Relaxed structures from a DFT study of the aqueous cleavage of the In-O bond of In(OH)2(H2O)-OGa(OH)2(H2O) (a cluster model of an oxide of In, Ga, Zn or Sn, such as IGZO or ITO) by HF2⁻; 3 further explicit waters

They can include metastable forms and fragments. Learned potentials proposed many of the starting structures.

The reactants' complex (2 F, 1 Ga, 15 H, 1 In and 10 O atoms, charge -1, singlet), relaxed in B3LYP-D4 in a continuum of water:
29
pbc="F F F"
O -1.341 -4.41 0.127
Ga -0.916 -2.659 0.489
O 0.627 -2.325 1.48
O -2.317 -1.734 1.295
O -0.592 -1.657 -1.101
In -0.167 0.501 -1.066
O 1.432 -0.048 0.395
O -1.576 1.075 -2.48
O 0.575 2.596 -0.668
F 2.224 2.717 -2.596
F 1.729 2.175 1.625
O -1.655 0.735 0.569
O -0.617 2.028 2.663
O 1.463 0.375 -2.629
H -0.565 -4.914 -0.157
H 0.485 -2.411 2.434
H 1.614 0.732 1
H -3.186 -2.016 0.971
H 1.178 -0.849 0.939
H -1.154 1.116 -3.351
H 1.068 2.584 0.202
H 1.26 2.776 -1.39
H 0.331 2.106 2.345
H -1.995 -0.155 0.885
H -1.288 1.198 1.377
H -0.581 1.469 3.453
H -0.086 -2.132 -1.779
H 2.187 -0.206 -2.345
H 1.863 1.332 -2.686

The products' complex (2 F, 1 Ga, 15 H, 1 In and 10 O atoms, charge -1, singlet), relaxed in B3LYP-D4 in a continuum of water:
29
pbc="F F F"
O -0.729 -2.906 -2.648
Ga -0.645 -1.588 -1.352
O -2.3 -1.381 -0.467
O 0.54 -1.97 0.059
O -0.104 -0.029 -2.179
In -0.341 1.684 1.056
O 2.894 -0.518 -0.137
O 1.207 1.582 -0.323
O 0.302 -0.213 1.996
F -1.354 3.229 0.068
F -0.108 2.697 2.811
O -2.276 0.67 1.014
O 2.939 -0.043 2.547
O -2.057 1.934 -2.269
H -1.23 -3.675 -2.339
H -3.037 -1.306 -1.092
H 2.388 0.326 -0.267
H 0.485 -2.892 0.352
H 2.167 -1.183 -0.115
H 1.348 2.44 -0.751
H 0.353 -0.935 1.291
H 1.237 -0.132 2.33
H 3.302 -0.79 3.047
H -2.307 -0.173 0.401
H -2.956 1.273 0.671
H 3.087 -0.269 1.591
H 0.44 0.522 -1.569
H -1.399 1.196 -2.261
H -1.845 2.45 -1.462

An intermediate (2 F, 1 Ga, 15 H, 1 In and 10 O atoms, charge -1, singlet), relaxed in B3LYP-D4 in a continuum of water:
29
pbc="F F F"
O 0.81 -1.8 -1.569
Ga -0.473 -0.677 -2.331
O 0.368 0.908 -2.841
O -1.447 -1.598 -3.592
O -1.531 0.025 -0.926
In -0.623 0.826 0.916
O 0.594 -1.075 0.985
O 0.938 1.751 -0.394
O 0.795 1.492 2.568
F -1.59 2.664 0.88
F 2.631 -0.23 2.352
O -2.004 -0.1 2.216
O 3.438 0.98 0.218
O -3.334 -1.561 0.434
H 0.604 -2.737 -1.702
H 1.134 0.758 -3.414
H 1.457 -0.896 1.451
H -2.128 -1.039 -3.996
H 0.784 -1.41 0.06
H 0.791 1.516 -1.358
H 0.374 1.446 3.442
H 1.575 0.842 2.592
H 3.753 0.319 -0.417
H -2.574 0.573 2.616
H 1.869 1.456 -0.185
H 3.225 0.469 1.05
H -2.247 -0.588 -0.634
H -2.933 -1.037 1.192
H -4.259 -1.277 0.386

An intermediate (2 F, 1 Ga, 15 H, 1 In and 10 O atoms, charge -1, singlet), relaxed in B3LYP-D4 in a continuum of water:
29
pbc="F F F"
O -2.219 2.714 -1.279
Ga -1.703 0.996 -0.878
O -2.916 -0.037 0.109
O -1.09 0.119 -2.405
O -0.247 0.855 0.303
In 0.703 -1.056 0.855
O -1.34 -2.07 0.665
O 0.743 -1.511 -1.371
O 2.622 -0.136 0.757
F 0.202 -0.661 2.86
F 1.42 -2.962 1.273
O -2.356 0.282 2.882
O 3.315 -0.676 -1.752
O 2.042 2.384 0.167
H 1.632 -1.229 -1.706
H 0.065 -0.944 -1.847
H -2.057 -1.393 0.463
H -1.801 -0.252 -2.949
H -1.598 -2.488 1.501
H -3.786 -0.151 -0.302
H 3.196 -0.398 1.492
H 2.405 1.484 0.411
H 3.414 0.167 -2.22
H -2.621 0.216 1.941
H -2.617 3.15 -0.51
H 3.196 -0.43 -0.789
H 0.463 1.526 0.167
H -1.43 -0.05 2.895
H 2.361 2.551 -0.732
